Relaxed crystal structures

KInTe2 (I4/mcm), relaxed in PBE:
{"group": "I4/mcm", "cell": {"a": 8.819, "c": 7.447}, "sites": [["K", "4a", 0, 0, 0.25], ["In", "4b", 0, 0.5, 0.25], ["Te", "8h", 0.174, 0.674, 0]]}

RbYTe2 (P63/mmc), relaxed in HSE06:
{"group": "P6_3/mmc", "cell": {"a": 4.514, "c": 17.026}, "sites": [["Y", "2a", 0, 0, 0], ["Rb", "2d", "1/3", "2/3", 0.75], ["Te", "4f", "1/3", "2/3", 0.0995]]}

Ca3YSbTe3 (Pm-3m), relaxed in HSE06:
{"group": "Pm-3m", "cell": {"a": 6.314}, "sites": [["Y", "1a", 0, 0, 0], ["Sb", "1b", 0.5, 0.5, 0.5], ["Ca", "3c", 0, 0.5, 0.5], ["Te", "3d", 0.5, 0, 0]]}
